Relaxed crystal structures

K2Cd2O3 (P21/c), relaxed in r2SCAN+rVV10:
{"group": "P2_1/c", "cell": {"a": 6.781, "b": 6.579, "c": 6.735, "beta": 123.71}, "sites": [["K", "4e", 0.3404, 0.6564, 0.2499], ["Cd", "4e", 0.1611, 0.1288, 0.2382], ["O", "4e", 0.1332, 0.0944, 0.8935], ["O", "2d", 0.5, 0, 0.5]]}

Rb2Cd2O3 (P21/c), relaxed in r2SCAN+rVV10:
{"group": "P2_1/c", "cell": {"a": 7.052, "b": 6.771, "c": 6.81, "beta": 124.87}, "sites": [["Rb", "4e", 0.3177, 0.6449, 0.2419], ["Cd", "4e", 0.1674, 0.1229, 0.2384], ["O", "4e", 0.0986, 0.1186, 0.8773], ["O", "2d", 0.5, 0, 0.5]]}

Cd5O2(OH)6 (R-3m), relaxed in r2SCAN+rVV10:
{"group": "R-3m", "cell": {"a": 6.95, "c": 15.614}, "sites": [["Cd", "9e", 0.5, 0, 0], ["Cd", "6c", 0, 0, 0.1334], ["O", "6c", 0, 0, 0.2699], ["O", "18h", 0.1715, 0.8285, 0.0846], ["H", "18h", 0.2047, 0.7953, 0.1407]]}

Rb2Cd2O3 (C2/m), relaxed in r2SCAN+rVV10:
{"group": "C2/m", "cell": {"a": 13.2, "b": 3.747, "c": 6.503, "beta": 121.29}, "sites": [["Rb", "4i", 0.5979, 0, 0.3812], ["Cd", "4i", 0.1674, 0, 0.0312], ["O", "4i", 0.7696, 0, 0.2256], ["O", "2a", 0, 0, 0]]}

Cs2Cd2O3 (C2/m), relaxed in r2SCAN+rVV10:
{"group": "C2/m", "cell": {"a": 12.419, "b": 3.742, "c": 7.715, "beta": 125.39}, "sites": [["Cs", "4i", 0.5645, 0, 0.3416], ["Cd", "4i", 0.1967, 0, 0.0892], ["O", "4i", 0.8114, 0, 0.2208], ["O", "2a", 0, 0, 0]]}

Tl2Cd2O3 (C2/m), relaxed in r2SCAN+rVV10:
{"group": "C2/m", "cell": {"a": 12.059, "b": 3.375, "c": 7.757, "beta": 128.32}, "sites": [["Tl", "4i", 0.5541, 0, 0.3212], ["Cd", "4i", 0.2187, 0, 0.1428], ["O", "4i", 0.8587, 0, 0.2175], ["O", "2a", 0, 0, 0]]}

Tl2Cd2O3 (P21/c), relaxed in r2SCAN+rVV10:
{"group": "P2_1/c", "cell": {"a": 6.884, "b": 6.258, "c": 7.284, "beta": 128.81}, "sites": [["Tl", "4e", 0.3662, 0.6481, 0.2455], ["Cd", "4e", 0.1226, 0.1362, 0.2333], ["O", "4e", 0.1795, 0.1043, 0.9596], ["O", "2d", 0.5, 0, 0.5]]}

Cs2Cd2O3 (C2/m), relaxed in r2SCAN+rVV10:
{"group": "C2/m", "cell": {"a": 12.324, "b": 3.816, "c": 6.679, "beta": 105.86}, "sites": [["Cs", "4i", 0.3865, 0, 0.6745], ["Cd", "4i", 0.1502, 0, 0.9022], ["O", "2a", 0, 0, 0], ["O", "4i", 0.2976, 0, 0.2076]]}

Cs2Cd2O3 (C2/m), relaxed in r2SCAN+rVV10:
{"group": "C2/m", "cell": {"a": 12.397, "b": 3.763, "c": 14.117, "beta": 116.32}, "sites": [["Cs", "4i", 0.6536, 0, 0.1686], ["Cs", "4i", 0.4802, 0, 0.3342], ["Cd", "4i", 0.1386, 0, 0.9505], ["Cd", "4i", 0.1882, 0, 0.5465], ["O", "4i", 0.3174, 0, 0.1057], ["O", "4i", 0.2116, 0, 0.3905], ["O", "2a", 0, 0, 0], ["O", "2c", 0, 0, 0.5]]}

Cs2Cd2O3 (P21/m), relaxed in r2SCAN+rVV10:
{"group": "P2_1/m", "cell": {"a": 12.761, "b": 3.827, "c": 6.702, "beta": 113.27}, "sites": [["Cs", "2e", 0.8643, 0.75, 0.2904], ["Cs", "2e", 0.3498, 0.25, 0.431], ["Cd", "2e", 0.8985, 0.25, 0.8823], ["Cd", "2e", 0.584, 0.25, 0.9562], ["O", "2e", 0.749, 0.25, -0.0495], ["O", "2e", 0.0515, 0.25, 0.218], ["O", "2e", 0.5095, 0.25, 0.2025]]}
